Relaxed structures from a DFT study of the aqueous cleavage of the Si-N bond of Si(NHSiH3)3-NH2 (a cluster model of silicon nitride) by HF2⁻ with NH4⁺; 3 further explicit waters, its parts already together

They can include metastable forms and fragments. Learned potentials proposed many of the starting structures.

The reactants' complex (2 F, 25 H, 5 N, 3 O and 4 Si atoms, singlet), relaxed in B3LYP-D4 in a continuum of water:
39
pbc="F F F"
Si -0.952 -1.844 1.23
N -0.431 -0.63 0.115
Si 1.145 -0.056 -0.149
N 2.168 -0.146 1.2
Si 3.555 -1.158 1.414
N 1.846 -0.826 -1.498
Si 1.06 -2.013 -2.494
N 0.922 1.709 -0.551
F -2.655 0.581 -1.215
F -0.309 2.833 1.502
N -2.721 1.848 1.127
O -0.912 1.747 -2.733
O 0.86 1.446 3.369
O -3.371 -1.77 -2.141
H -1.957 -2.721 0.576
H 0.214 -2.655 1.65
H -1.587 -1.267 2.446
H -1.191 -0.206 -0.441
H 1.854 0.375 2.033
H 3.229 -2.604 1.308
H 4.099 -0.888 2.767
H 4.604 -0.869 0.402
H 2.777 -0.536 -1.802
H -0.126 -1.463 -3.199
H 0.606 -3.179 -1.695
H 2.05 -2.466 -3.501
H 1.808 2.183 -0.759
H 0.306 1.82 -1.39
H 0.459 2.228 0.253
H -1.756 2.26 1.298
H -3.427 2.589 1.163
H -2.749 1.369 0.186
H -2.933 1.164 1.861
H -0.623 1.092 -3.386
H -1.625 1.287 -2.205
H 1.43 2.044 3.874
H 0.408 2.025 2.694
H -3.101 -0.887 -1.775
H -2.976 -2.415 -1.536

The products' complex (2 F, 25 H, 5 N, 3 O and 4 Si atoms, singlet), relaxed in B3LYP-D4 in a continuum of water:
39
pbc="F F F"
Si -3.699 -1.621 -1.375
N -2.046 -1.782 -0.869
Si -0.909 -0.535 -0.639
N -0.461 -0.381 0.988
Si -1.196 -1.122 2.366
N -1.501 0.957 -1.235
Si -2.229 2.217 -0.279
N 1.991 -3.023 0.429
F 1.796 1.303 1.27
F 0.419 -0.88 -1.515
N 1.595 2.141 -1.214
O 3.414 -0.64 0.414
O 3.462 0.219 -2.151
O 0.495 2.826 2.958
H -3.822 -1.228 -2.803
H -4.401 -0.593 -0.569
H -4.356 -2.936 -1.184
H -1.729 -2.74 -0.706
H 0.366 0.21 1.178
H -0.627 -0.487 3.58
H -0.934 -2.585 2.438
H -2.669 -0.939 2.361
H -1.634 1.039 -2.245
H -3.041 3.058 -1.19
H -3.092 1.654 0.786
H -1.203 3.072 0.372
H 0.643 1.96 -1.556
H 1.264 -3.049 1.147
H 2.275 1.535 -1.723
H 1.512 -3.101 -0.471
H 1.825 3.128 -1.36
H 1.653 1.892 -0.182
H 4.357 0.523 -2.36
H 2.896 -1.497 0.448
H 2.817 0.05 0.794
H 2.548 -3.872 0.542
H 3.517 -0.146 -1.224
H 0.989 2.253 2.315
H -0.284 3.123 2.464

An intermediate (2 F, 25 H, 5 N, 3 O and 4 Si atoms, singlet), relaxed in B3LYP-D4 in a continuum of water:
39
pbc="F F F"
Si -2.766 -2.353 -0.814
N -1.139 -1.936 -0.369
Si -0.636 -0.381 0.274
N -0.954 0.058 1.944
Si -2.484 0.595 2.561
N 0.143 0.769 -0.766
Si -0.637 1.937 -1.762
N 1.107 -1.139 0.785
F 2.944 0.874 1.486
F -2.195 0.284 -0.171
N 0.958 2.437 1.981
O 3.368 0.857 -1.056
O 2.711 -1.763 -1.746
O 0.189 -1.911 -2.98
H -3.772 -2.134 0.255
H -2.759 -3.807 -1.131
H -3.213 -1.624 -2.026
H -0.57 -2.746 -0.121
H -0.345 -0.344 2.658
H -2.336 0.686 4.039
H -3.621 -0.318 2.282
H -2.843 1.945 2.059
H 1.153 0.727 -0.883
H -1.421 2.941 -0.996
H 0.435 2.67 -2.49
H -1.545 1.353 -2.785
H 1.032 2.904 2.89
H 1.764 -0.427 1.162
H 0.818 3.144 1.252
H 1.025 -1.877 1.49
H 1.841 1.855 1.779
H 0.153 1.781 1.988
H 1.873 -1.737 -2.258
H 3.283 0.895 -0.059
H 4.273 1.138 -1.257
H 1.595 -1.555 -0.023
H 2.959 -0.824 -1.587
H -0.308 -1.852 -2.13
H -0.077 -1.123 -3.477
